Relaxed structures from a DFT study of interstitial H at the inversion domain boundary of the type IDB* on (10-10) in GaN (P63mc)

They can include metastable forms and reference structures, such as a clean host or a free molecule. Learned potentials proposed many of the starting structures, and made any amorphous part.

A guest at one site (Ga144HN144, charge +1), relaxed in r2SCAN:
289
Lattice="9.551 0 0 0 10.3685 0 0 0 33.1744" pbc="T T T"
N 3.214 3.186 0.843
N 0.006 3.172 0.861
N 6.357 3.186 0.85
Ga 0.005 5.131 0.859
Ga 3.193 5.141 0.86
Ga 6.368 5.141 0.861
N 0.003 8.358 0.872
N 3.188 8.359 0.871
N 6.371 8.359 0.871
Ga 0.004 10.308 0.855
Ga 3.195 10.309 0.852
Ga 6.365 10.309 0.853
Ga 1.638 2.535 1.699
Ga 7.932 2.535 1.712
N 1.599 0.583 1.785
N 4.78 0.583 1.789
N 7.961 0.584 1.787
Ga 4.784 2.534 1.779
N 1.594 5.76 1.793
N 4.78 5.77 1.794
N 7.967 5.759 1.796
Ga 1.596 7.712 1.774
Ga 4.779 7.723 1.786
Ga 7.962 7.712 1.776
N 1.628 3.18 3.579
N 4.789 3.177 3.625
N 7.964 3.174 3.604
Ga 4.781 5.134 3.629
Ga 1.591 5.151 3.635
Ga 7.97 5.151 3.637
N 1.599 8.335 3.626
N 7.957 8.338 3.627
N 4.778 8.362 3.631
Ga 1.638 10.265 3.606
Ga 4.781 10.315 3.626
Ga 7.924 10.27 3.608
Ga 0.035 2.331 4.057
N 0.006 0.526 4.51
N 3.187 0.587 4.544
N 6.373 0.587 4.548
Ga 3.202 2.531 4.538
Ga 6.37 2.53 4.549
Ga 3.193 7.717 4.55
N 0.005 5.761 4.586
N 3.187 5.767 4.55
N 6.373 5.766 4.552
Ga 0.002 7.728 4.552
Ga 6.363 7.718 4.551
H 9.283 3.272 5.643
N 3.172 3.213 6.367
N 6.363 3.212 6.38
Ga 3.183 5.162 6.406
Ga 6.362 5.164 6.41
N 3.185 8.398 6.381
N 6.357 8.4 6.382
N 9.546 8.403 6.388
Ga 3.186 10.338 6.401
Ga 6.358 10.339 6.406
Ga 9.542 10.35 6.412
Ga 9.55 5.292 6.487
N 9.509 3.328 6.63
N 1.586 0.612 7.273
N 4.769 0.612 7.281
N 7.952 0.611 7.288
Ga 1.623 2.577 7.299
Ga 4.763 2.59 7.281
N 1.619 5.825 7.306
N 4.771 5.784 7.287
N 7.926 5.831 7.306
Ga 1.6 7.802 7.299
Ga 4.771 7.768 7.287
Ga 7.941 7.804 7.301
Ga 7.879 2.579 7.367
Ga 1.583 0.672 9.245
Ga 4.767 0.678 9.24
N 1.582 2.655 9.225
N 4.764 2.661 9.219
Ga 4.767 5.858 9.244
N 4.767 7.838 9.224
N 1.585 7.855 9.234
N 7.951 7.858 9.238
Ga 7.95 0.656 9.262
N 7.934 2.638 9.273
Ga 1.591 5.876 9.259
Ga 7.943 5.877 9.26
N 3.177 0.047 10.118
N 6.351 0.041 10.125
N 9.548 0.045 10.126
Ga 3.174 3.285 10.121
Ga 6.344 3.286 10.14
Ga 9.542 3.286 10.123
N 3.177 5.228 10.127
N 6.356 5.229 10.128
N 9.542 5.232 10.118
Ga 3.181 8.471 10.122
Ga 6.352 8.467 10.125
Ga 9.545 8.472 10.129
Ga 3.176 0.694 11.973
Ga 6.356 0.693 11.977
Ga 9.545 0.697 11.978
N 3.175 2.643 11.955
N 6.352 2.642 11.968
N 9.544 2.646 11.957
Ga 3.178 5.879 11.977
Ga 6.357 5.879 11.98
Ga 9.543 5.877 11.976
N 3.177 7.828 11.957
N 6.358 7.827 11.96
N 9.544 7.826 11.96
N 1.585 0.048 12.874
N 4.765 0.048 12.876
N 7.951 0.049 12.873
Ga 1.585 3.28 12.883
Ga 4.763 3.279 12.889
Ga 7.95 3.279 12.883
N 1.584 5.233 12.875
N 4.766 5.232 12.879
N 7.951 5.232 12.875
Ga 1.585 8.463 12.883
Ga 4.767 8.463 12.885
Ga 7.951 8.463 12.883
Ga 1.586 0.685 14.722
Ga 4.768 0.685 14.723
Ga 7.952 0.685 14.721
N 1.585 2.638 14.713
N 4.767 2.637 14.717
N 7.952 2.637 14.713
Ga 1.585 5.87 14.722
Ga 4.768 5.87 14.725
Ga 7.953 5.87 14.722
N 1.586 7.822 14.713
N 4.769 7.822 14.715
N 7.952 7.822 14.713
N 3.176 0.044 15.631
N 6.361 0.044 15.629
N 9.544 0.044 15.629
Ga 3.176 3.276 15.639
Ga 6.361 3.275 15.636
Ga 9.544 3.275 15.636
N 3.176 5.228 15.631
N 6.361 5.228 15.63
N 9.544 5.228 15.63
Ga 3.177 8.46 15.637
Ga 6.361 8.46 15.636
Ga 9.545 8.46 15.636
Ga 3.178 0.681 17.473
Ga 6.362 0.681 17.473
Ga 9.546 0.681 17.472
N 3.178 2.634 17.469
N 6.362 2.634 17.468
N 9.546 2.634 17.467
Ga 3.178 5.865 17.474
Ga 6.362 5.865 17.473
Ga 9.546 5.865 17.473
N 3.178 7.818 17.469
N 6.362 7.818 17.468
N 9.546 7.818 17.467
N 1.586 0.041 18.385
N 4.77 0.041 18.385
N 7.954 0.041 18.384
Ga 1.586 3.273 18.387
Ga 4.771 3.273 18.387
Ga 7.954 3.273 18.386
N 1.586 5.225 18.385
N 4.77 5.225 18.385
N 7.954 5.225 18.385
Ga 1.587 8.457 18.387
Ga 4.771 8.457 18.387
Ga 7.954 8.457 18.387
Ga 1.588 0.677 20.226
Ga 4.772 0.677 20.226
Ga 7.956 0.677 20.226
N 1.588 2.631 20.222
N 4.772 2.631 20.222
N 7.956 2.631 20.222
Ga 1.588 5.861 20.226
Ga 4.772 5.861 20.226
Ga 7.956 5.861 20.226
N 1.588 7.815 20.222
N 4.772 7.815 20.222
N 7.956 7.815 20.222
N 3.18 0.039 21.14
N 6.364 0.039 21.14
N 9.547 0.039 21.14
Ga 3.18 3.274 21.131
Ga 6.364 3.274 21.131
Ga 9.548 3.274 21.131
N 3.18 5.224 21.14
N 6.364 5.224 21.14
N 9.547 5.224 21.14
Ga 3.18 8.459 21.132
Ga 6.364 8.459 21.132
Ga 9.548 8.459 21.132
Ga 3.182 0.677 22.985
Ga 6.365 0.677 22.985
Ga 9.549 0.677 22.985
N 3.182 2.621 22.972
N 6.366 2.621 22.972
N 9.549 2.621 22.972
Ga 3.182 5.861 22.985
Ga 6.365 5.861 22.985
Ga 9.549 5.861 22.985
N 3.182 7.805 22.972
N 6.366 7.805 22.972
N 9.549 7.805 22.972
N 1.59 0.048 23.866
N 4.774 0.048 23.866
N 7.957 0.048 23.866
Ga 1.59 3.252 23.853
Ga 4.774 3.252 23.853
Ga 7.958 3.252 23.853
N 1.59 5.232 23.866
N 4.774 5.232 23.866
N 7.957 5.232 23.866
Ga 1.59 8.435 23.855
Ga 4.774 8.435 23.855
Ga 7.958 8.435 23.855
N 1.592 3.183 25.802
N 4.776 3.183 25.802
N 7.96 3.183 25.802
Ga 1.592 5.164 25.807
Ga 4.776 5.164 25.807
Ga 7.959 5.164 25.807
N 1.592 8.367 25.804
N 4.776 8.368 25.804
N 7.96 8.367 25.804
Ga 1.592 10.348 25.807
Ga 4.776 10.348 25.807
Ga 7.96 10.348 25.807
N 0 0.609 26.699
N 3.184 0.609 26.698
N 6.368 0.609 26.698
Ga 0.001 2.553 26.675
Ga 3.184 2.553 26.673
Ga 6.369 2.553 26.673
N 0 5.793 26.699
N 3.184 5.793 26.698
N 6.368 5.793 26.698
Ga 0 7.737 26.677
Ga 3.184 7.737 26.677
Ga 6.368 7.737 26.677
N 0.002 3.189 28.529
N 3.185 3.189 28.527
N 6.371 3.189 28.527
Ga 0.002 5.138 28.531
Ga 3.185 5.138 28.53
Ga 6.369 5.138 28.53
N 0.002 8.372 28.532
N 3.185 8.373 28.532
N 6.37 8.372 28.532
Ga 0.002 10.321 28.53
Ga 3.185 10.321 28.529
Ga 6.37 10.321 28.529
N 1.594 0.596 29.449
N 4.778 0.596 29.447
N 7.961 0.596 29.449
Ga 1.594 2.549 29.432
Ga 4.779 2.549 29.426
Ga 7.961 2.549 29.432
N 4.778 5.781 29.449
Ga 1.594 7.733 29.438
Ga 4.778 7.734 29.437
Ga 7.961 7.733 29.438
N 1.594 5.78 29.45
N 7.961 5.78 29.45
N 1.597 3.183 31.283
N 4.781 3.187 31.272
N 7.962 3.184 31.283
Ga 1.596 5.137 31.278
Ga 4.779 5.14 31.276
Ga 7.962 5.137 31.278
N 1.595 8.367 31.289
N 4.779 8.367 31.287
N 7.962 8.367 31.289
Ga 1.595 10.318 31.276
Ga 4.779 10.318 31.273
Ga 7.962 10.318 31.276
N 0.003 0.588 32.205
N 3.188 0.59 32.202
N 6.37 0.59 32.203
Ga 0.004 2.539 32.177
Ga 3.197 2.541 32.172
Ga 6.365 2.542 32.176
N 0.003 5.772 32.207
N 3.187 5.775 32.206
N 6.371 5.775 32.207
Ga 0.003 7.726 32.194
Ga 3.188 7.727 32.194
Ga 6.37 7.727 32.194

A guest at one site (Ga144HN144, charge +1), relaxed in r2SCAN:
289
Lattice="9.551 0 0 0 10.3685 0 0 0 33.1744" pbc="T T T"
N 0 3.185 0.872
N 3.184 3.185 0.872
N 6.368 3.186 0.874
Ga 0 5.138 0.859
Ga 3.184 5.138 0.859
Ga 6.368 5.139 0.858
N 0 8.369 0.868
N 3.184 8.369 0.868
N 6.368 8.371 0.866
Ga 0 10.322 0.859
Ga 3.184 10.322 0.859
Ga 6.368 10.323 0.859
N 1.592 0.59 1.791
N 4.775 0.593 1.789
N 7.96 0.593 1.789
Ga 1.592 2.543 1.774
Ga 4.775 2.545 1.778
Ga 7.96 2.545 1.778
N 1.592 5.774 1.788
N 4.776 5.775 1.788
N 7.959 5.775 1.788
Ga 1.592 7.727 1.77
Ga 4.777 7.728 1.771
Ga 7.958 7.728 1.771
N 1.592 3.179 3.629
N 4.773 3.179 3.633
N 7.962 3.179 3.633
Ga 1.592 5.133 3.614
Ga 4.781 5.134 3.614
Ga 7.954 5.134 3.614
N 1.592 8.36 3.621
N 4.778 8.367 3.62
N 7.957 8.367 3.62
Ga 1.592 10.31 3.613
Ga 4.782 10.319 3.613
Ga 7.953 10.319 3.613
N 0.004 0.587 4.547
N 3.18 0.587 4.547
Ga 0.005 2.535 4.524
Ga 3.18 2.535 4.524
Ga 6.368 2.537 4.533
N 3.185 5.765 4.541
N 6.368 5.772 4.548
N 9.55 5.765 4.541
Ga 3.189 7.716 4.512
Ga 6.368 7.722 4.527
Ga 9.546 7.716 4.512
N 6.368 0.588 4.55
N 0 3.173 6.388
N 3.184 3.173 6.388
N 6.368 3.193 6.38
Ga 3.214 5.147 6.374
Ga 6.368 5.139 6.391
Ga 9.521 5.147 6.374
N 3.186 8.354 6.365
N 6.368 8.378 6.374
N 9.55 8.354 6.365
Ga 3.244 10.302 6.354
Ga 6.368 10.32 6.392
Ga 9.491 10.302 6.354
Ga 1.592 7.663 7.218
N 4.78 0.584 7.286
N 7.955 0.584 7.286
Ga 4.788 2.564 7.278
Ga 7.947 2.564 7.278
Ga 1.592 2.846 7.341
N 1.592 5.693 7.285
N 4.78 5.765 7.284
N 7.955 5.765 7.284
Ga 4.782 7.747 7.265
Ga 7.953 7.747 7.265
N 1.592 0.342 7.375
H 1.592 9.768 7.785
Ga 4.778 0.663 9.239
Ga 7.957 0.663 9.239
N 4.775 2.645 9.217
N 7.96 2.645 9.217
N 1.592 2.701 9.223
Ga 1.592 5.856 9.247
Ga 4.78 5.858 9.234
Ga 7.955 5.858 9.234
N 1.592 7.838 9.174
N 4.774 7.839 9.208
N 7.961 7.839 9.208
Ga 1.592 0.779 9.349
N 6.368 0.037 10.118
N 0.005 0.053 10.124
N 3.179 0.053 10.124
Ga 3.217 3.302 10.131
Ga 6.368 3.278 10.108
Ga 9.519 3.302 10.131
N 3.187 5.234 10.119
N 6.368 5.223 10.115
N 9.548 5.234 10.119
Ga 0.005 8.465 10.093
Ga 3.179 8.465 10.093
Ga 6.368 8.46 10.102
N 6.368 2.642 11.947
N 0.003 7.834 11.935
N 3.181 7.834 11.935
N 6.368 7.825 11.942
Ga 3.192 0.69 11.986
Ga 6.368 0.692 11.968
Ga 9.543 0.69 11.986
N 0.001 2.642 11.95
N 3.183 2.642 11.95
Ga 3.185 5.885 11.972
Ga 6.368 5.876 11.966
Ga 9.55 5.885 11.972
N 4.78 0.046 12.873
N 7.955 0.046 12.873
N 1.592 0.051 12.872
Ga 1.592 3.283 12.88
Ga 4.779 3.28 12.88
Ga 7.956 3.28 12.88
N 1.592 5.236 12.867
N 4.775 5.233 12.868
N 7.96 5.233 12.868
Ga 1.592 8.465 12.872
Ga 4.777 8.46 12.87
Ga 7.958 8.46 12.87
Ga 1.592 0.686 14.722
Ga 4.777 0.684 14.722
Ga 7.958 0.684 14.722
N 1.592 2.639 14.706
N 4.776 2.637 14.706
N 7.959 2.637 14.706
Ga 1.592 5.871 14.718
Ga 4.776 5.87 14.718
Ga 7.959 5.87 14.718
N 1.592 7.823 14.701
N 4.775 7.822 14.7
N 7.96 7.822 14.7
N 0 0.044 15.625
N 3.184 0.044 15.625
N 6.368 0.043 15.627
Ga 0 3.276 15.634
Ga 3.184 3.276 15.634
Ga 6.368 3.276 15.634
N 0 5.229 15.623
N 3.184 5.229 15.624
N 6.368 5.228 15.624
Ga 0 8.46 15.63
Ga 3.184 8.46 15.63
Ga 6.368 8.458 15.629
Ga 0 0.681 17.472
Ga 3.184 0.681 17.472
Ga 6.368 0.68 17.473
N 0 2.634 17.462
N 3.184 2.634 17.462
N 6.368 2.633 17.463
Ga 0 5.865 17.47
Ga 3.184 5.865 17.47
Ga 6.368 5.865 17.471
N 0 7.818 17.46
N 3.184 7.818 17.46
N 6.368 7.818 17.459
N 1.592 0.041 18.381
N 4.776 0.041 18.381
N 7.96 0.041 18.381
Ga 1.592 3.273 18.386
Ga 4.776 3.273 18.386
Ga 7.959 3.273 18.386
N 1.592 5.225 18.38
N 4.776 5.225 18.38
N 7.959 5.225 18.38
Ga 1.592 8.457 18.384
Ga 4.776 8.456 18.384
Ga 7.959 8.456 18.384
Ga 1.592 0.677 20.226
Ga 4.776 0.677 20.226
Ga 7.959 0.677 20.226
N 1.592 2.631 20.218
N 4.776 2.631 20.218
N 7.959 2.631 20.218
Ga 1.592 5.861 20.225
Ga 4.776 5.861 20.225
Ga 7.959 5.861 20.225
N 1.592 7.815 20.217
N 4.776 7.815 20.217
N 7.959 7.815 20.217
N 0 0.039 21.137
N 3.184 0.039 21.137
N 6.368 0.039 21.137
Ga 0 3.274 21.132
Ga 3.184 3.274 21.132
Ga 6.368 3.274 21.132
N 0 5.223 21.137
N 3.184 5.223 21.137
N 6.368 5.223 21.137
Ga 0 8.458 21.131
Ga 3.184 8.458 21.131
Ga 6.368 8.458 21.131
Ga 0 0.676 22.986
Ga 3.184 0.676 22.986
Ga 6.368 0.676 22.986
N 0 2.621 22.97
N 3.184 2.621 22.97
N 6.368 2.621 22.97
Ga 0 5.861 22.986
Ga 3.184 5.861 22.986
Ga 6.368 5.861 22.986
N 0 7.805 22.969
N 3.184 7.805 22.969
N 6.368 7.805 22.969
N 1.592 0.048 23.865
N 4.776 0.048 23.865
N 7.959 0.048 23.865
Ga 1.592 3.251 23.857
Ga 4.776 3.251 23.857
Ga 7.959 3.251 23.857
N 1.592 5.232 23.865
N 4.776 5.232 23.865
N 7.959 5.232 23.865
Ga 1.592 8.435 23.856
Ga 4.776 8.435 23.856
Ga 7.959 8.435 23.856
N 1.592 3.184 25.803
N 4.776 3.184 25.803
N 7.959 3.184 25.803
Ga 1.592 5.165 25.81
Ga 4.776 5.165 25.81
Ga 7.959 5.165 25.81
N 1.592 8.368 25.803
N 4.776 8.368 25.803
N 7.959 8.368 25.803
Ga 1.592 10.349 25.81
Ga 4.776 10.349 25.81
Ga 7.959 10.349 25.81
N 0 0.611 26.698
N 3.184 0.611 26.698
N 6.368 0.611 26.698
Ga 0 2.555 26.681
Ga 3.184 2.555 26.681
Ga 6.368 2.555 26.681
N 0 5.795 26.698
N 3.184 5.795 26.698
N 6.368 5.795 26.698
Ga 0 7.739 26.68
Ga 3.184 7.739 26.68
Ga 6.368 7.739 26.68
N 0 3.192 28.532
N 3.184 3.192 28.532
N 6.368 3.192 28.532
Ga 0 5.141 28.534
Ga 3.184 5.141 28.534
Ga 6.368 5.141 28.534
N 0 8.376 28.531
N 3.184 8.376 28.531
N 6.368 8.376 28.531
Ga 0 10.326 28.534
Ga 3.184 10.326 28.534
Ga 6.368 10.326 28.534
Ga 1.592 2.554 29.442
Ga 4.776 2.554 29.442
Ga 7.959 2.554 29.442
N 4.776 5.784 29.45
N 7.959 5.784 29.45
Ga 1.592 7.738 29.44
Ga 4.776 7.738 29.44
Ga 7.959 7.738 29.44
N 1.592 0.6 29.45
N 4.776 0.6 29.45
N 7.959 0.6 29.45
N 1.592 5.784 29.45
N 1.592 3.189 31.289
N 4.776 3.189 31.289
N 7.959 3.189 31.289
Ga 1.592 5.142 31.281
Ga 4.776 5.142 31.281
Ga 7.96 5.142 31.281
N 1.592 8.374 31.287
N 4.776 8.374 31.287
N 7.96 8.374 31.287
Ga 1.592 10.326 31.281
Ga 4.776 10.326 31.281
Ga 7.96 10.326 31.281
N 0 0.596 32.207
N 3.184 0.596 32.207
N 6.368 0.597 32.207
Ga 0 2.549 32.197
Ga 3.184 2.549 32.197
Ga 6.368 2.55 32.198
N 0 5.78 32.206
N 3.184 5.78 32.206
N 6.368 5.781 32.205
Ga 0 7.733 32.194
Ga 3.184 7.733 32.194
Ga 6.368 7.734 32.194

A guest at one site (Ga144HN144, charge +1), relaxed in r2SCAN:
289
Lattice="9.551 0 0 0 10.3685 0 0 0 33.1744" pbc="T T T"
N 0 3.185 0.875
N 3.183 3.185 0.875
N 6.367 3.184 0.878
Ga -0.001 5.137 0.857
Ga 3.184 5.137 0.857
Ga 6.367 5.137 0.853
N 3.184 8.369 0.869
N 6.367 8.371 0.867
N 9.55 8.369 0.869
Ga 0 10.322 0.862
Ga 3.183 10.322 0.862
Ga 6.367 10.324 0.861
N 1.592 0.591 1.795
N 4.774 0.592 1.79
N 7.96 0.592 1.79
Ga 1.592 2.543 1.781
Ga 4.773 2.544 1.784
Ga 7.961 2.544 1.784
N 1.592 5.774 1.786
N 4.777 5.776 1.783
N 7.957 5.776 1.783
Ga 1.592 7.728 1.769
Ga 4.778 7.729 1.771
Ga 7.957 7.729 1.771
N 1.592 3.174 3.638
N 4.768 3.176 3.64
N 7.966 3.176 3.64
Ga 1.592 5.125 3.607
Ga 4.786 5.129 3.604
Ga 7.948 5.129 3.604
N 1.592 8.369 3.62
N 4.779 8.37 3.622
N 7.955 8.37 3.622
Ga 1.592 10.32 3.622
Ga 4.78 10.325 3.616
Ga 7.954 10.325 3.616
N 6.367 0.59 4.549
Ga 6.367 2.538 4.538
N 3.186 5.78 4.515
N 6.367 5.768 4.549
N 9.548 5.78 4.515
Ga 3.187 7.722 4.501
Ga 6.367 7.722 4.529
Ga 9.548 7.722 4.501
N 0 0.578 4.564
N 3.183 0.578 4.564
Ga 0.008 2.534 4.553
Ga 3.175 2.534 4.553
Ga 3.273 5.191 6.333
Ga 9.461 5.192 6.332
N 3.197 3.227 6.39
N 6.367 3.179 6.39
N 9.538 3.227 6.39
Ga 6.367 5.122 6.391
N 0 8.303 6.376
N 3.183 8.303 6.376
N 6.367 8.386 6.372
Ga 3.241 10.241 6.368
Ga 9.493 10.241 6.368
Ga 6.367 10.33 6.391
H 1.592 1.353 6.869
N 1.592 0.414 7.259
N 4.77 0.572 7.282
N 7.964 0.572 7.282
Ga 4.769 2.559 7.279
Ga 7.965 2.559 7.279
N 1.592 5.569 7.317
N 4.8 5.776 7.291
N 7.934 5.776 7.291
Ga 1.592 7.707 7.271
Ga 4.799 7.746 7.278
Ga 7.936 7.746 7.278
Ga 1.592 3.356 7.429
Ga 1.592 0.725 9.196
Ga 4.776 0.653 9.235
Ga 7.959 0.653 9.235
N 4.774 2.634 9.22
N 7.961 2.634 9.22
N 1.592 2.694 9.208
Ga 4.78 5.848 9.243
Ga 7.955 5.848 9.243
N 1.592 7.808 9.192
N 4.774 7.83 9.216
N 7.961 7.83 9.216
Ga 1.592 5.856 9.291
N 0.023 0.048 10.092
N 3.161 0.048 10.092
N 6.368 0.028 10.115
Ga 3.209 3.274 10.139
Ga 6.368 3.266 10.107
Ga 9.526 3.274 10.139
N 3.191 5.215 10.127
N 6.367 5.212 10.119
N 9.543 5.215 10.127
Ga 0.002 8.466 10.096
Ga 3.182 8.466 10.096
Ga 6.368 8.453 10.111
N 6.368 2.632 11.947
N 0.003 7.824 11.934
N 3.181 7.824 11.934
N 6.368 7.814 11.946
Ga 0.005 0.677 11.96
Ga 3.18 0.677 11.96
Ga 6.368 0.683 11.964
N 0.002 2.628 11.956
N 3.182 2.628 11.956
Ga 3.188 5.874 11.978
Ga 6.368 5.865 11.97
Ga 9.547 5.874 11.978
N 1.592 0.038 12.865
N 4.773 0.038 12.859
N 7.962 0.038 12.859
Ga 1.592 3.271 12.882
Ga 4.779 3.267 12.88
Ga 7.956 3.267 12.88
N 1.592 5.225 12.868
N 4.776 5.221 12.871
N 7.959 5.221 12.871
Ga 1.592 8.454 12.872
Ga 4.776 8.453 12.87
Ga 7.96 8.453 12.87
Ga 1.592 0.676 14.715
Ga 4.775 0.675 14.712
Ga 7.961 0.675 14.712
N 1.592 2.629 14.707
N 4.776 2.627 14.706
N 7.96 2.627 14.706
Ga 1.592 5.861 14.719
Ga 4.777 5.861 14.719
Ga 7.959 5.861 14.719
N 1.592 7.813 14.7
N 4.775 7.813 14.7
N 7.961 7.813 14.7
N 0.001 0.035 15.621
N 3.184 0.035 15.621
N 6.368 0.035 15.618
Ga 0 3.266 15.633
Ga 3.185 3.266 15.633
Ga 6.368 3.266 15.633
N 0 5.219 15.624
N 3.184 5.219 15.624
N 6.368 5.219 15.625
Ga 0.001 8.451 15.629
Ga 3.184 8.451 15.629
Ga 6.368 8.451 15.627
Ga 0 0.673 17.468
Ga 3.184 0.673 17.468
Ga 6.368 0.672 17.466
N 0.001 2.626 17.462
N 3.184 2.626 17.462
N 6.368 2.625 17.462
Ga 0.001 5.857 17.47
Ga 3.184 5.857 17.47
Ga 6.368 5.857 17.47
N 0.001 7.81 17.459
N 3.184 7.81 17.459
N 6.368 7.81 17.458
N 1.592 0.033 18.378
N 4.776 0.033 18.378
N 7.96 0.033 18.378
Ga 1.592 3.265 18.385
Ga 4.776 3.265 18.385
Ga 7.96 3.265 18.385
N 1.592 5.218 18.38
N 4.776 5.218 18.38
N 7.96 5.218 18.38
Ga 1.592 8.449 18.383
Ga 4.776 8.449 18.382
Ga 7.96 8.449 18.382
Ga 1.592 0.67 20.224
Ga 4.776 0.67 20.223
Ga 7.96 0.67 20.223
N 1.592 2.624 20.218
N 4.776 2.624 20.218
N 7.96 2.624 20.218
Ga 1.592 5.855 20.225
Ga 4.776 5.855 20.225
Ga 7.96 5.855 20.225
N 1.592 7.809 20.216
N 4.776 7.809 20.216
N 7.96 7.809 20.216
N 0 0.033 21.135
N 3.184 0.033 21.135
N 6.368 0.033 21.135
Ga 0.001 3.268 21.132
Ga 3.184 3.268 21.132
Ga 6.368 3.268 21.132
N 0.001 5.217 21.136
N 3.184 5.217 21.136
N 6.368 5.217 21.136
Ga 0.001 8.452 21.13
Ga 3.184 8.452 21.13
Ga 6.368 8.452 21.13
Ga 0 0.671 22.985
Ga 3.184 0.671 22.985
Ga 6.368 0.671 22.985
N 0 2.616 22.97
N 3.184 2.616 22.97
N 6.368 2.616 22.97
Ga 0 5.856 22.985
Ga 3.184 5.855 22.985
Ga 6.368 5.855 22.985
N 0 7.8 22.969
N 3.184 7.8 22.969
N 6.368 7.8 22.969
N 1.592 0.043 23.864
N 4.776 0.043 23.864
N 7.96 0.043 23.864
Ga 1.592 3.246 23.856
Ga 4.776 3.246 23.857
Ga 7.96 3.246 23.856
N 1.592 5.227 23.864
N 4.776 5.227 23.865
N 7.96 5.227 23.865
Ga 1.592 8.43 23.855
Ga 4.776 8.43 23.855
Ga 7.96 8.43 23.855
N 1.592 3.18 25.804
N 4.776 3.18 25.804
N 7.959 3.18 25.804
Ga 1.592 5.161 25.809
Ga 4.776 5.161 25.809
Ga 7.959 5.161 25.809
N 1.592 8.365 25.802
N 4.776 8.365 25.802
N 7.959 8.365 25.802
Ga 1.592 10.346 25.809
Ga 4.776 10.346 25.809
Ga 7.959 10.346 25.809
N 0 0.607 26.698
N 3.184 0.607 26.698
N 6.368 0.607 26.698
Ga 0 2.552 26.681
Ga 3.184 2.552 26.681
Ga 6.368 2.552 26.681
N 0 5.792 26.698
N 3.184 5.792 26.698
N 6.368 5.792 26.698
Ga 0 7.736 26.679
Ga 3.184 7.736 26.679
Ga 6.368 7.736 26.679
N 0 3.189 28.533
N 3.184 3.189 28.533
N 6.367 3.189 28.533
Ga 0 5.139 28.533
Ga 3.183 5.139 28.533
Ga 6.367 5.139 28.534
N 0 8.374 28.531
N 3.184 8.374 28.531
N 6.367 8.374 28.531
Ga 0 10.323 28.534
Ga 3.184 10.323 28.534
Ga 6.367 10.323 28.535
Ga 1.592 2.552 29.443
Ga 4.776 2.552 29.443
Ga 7.959 2.552 29.443
N 1.592 5.782 29.45
N 4.775 5.782 29.449
N 7.959 5.782 29.449
Ga 1.592 7.736 29.44
Ga 4.775 7.736 29.44
Ga 7.959 7.736 29.44
N 1.592 0.598 29.451
N 4.775 0.598 29.451
N 7.959 0.598 29.451
N 1.592 3.188 31.291
N 4.775 3.188 31.291
N 7.959 3.188 31.291
Ga 1.592 5.14 31.28
Ga 4.775 5.14 31.279
Ga 7.959 5.14 31.279
N 1.592 8.372 31.288
N 4.775 8.373 31.287
N 7.959 8.373 31.287
Ga 1.592 10.325 31.282
Ga 4.775 10.325 31.282
Ga 7.959 10.325 31.282
N 0 0.595 32.209
N 3.183 0.595 32.209
N 6.367 0.596 32.208
Ga 0 2.548 32.2
Ga 3.183 2.548 32.2
Ga 6.367 2.548 32.201
N 0 5.779 32.205
N 3.184 5.779 32.205
N 6.367 5.78 32.203
Ga -0.001 7.732 32.194
Ga 3.184 7.732 32.194
Ga 6.367 7.733 32.193
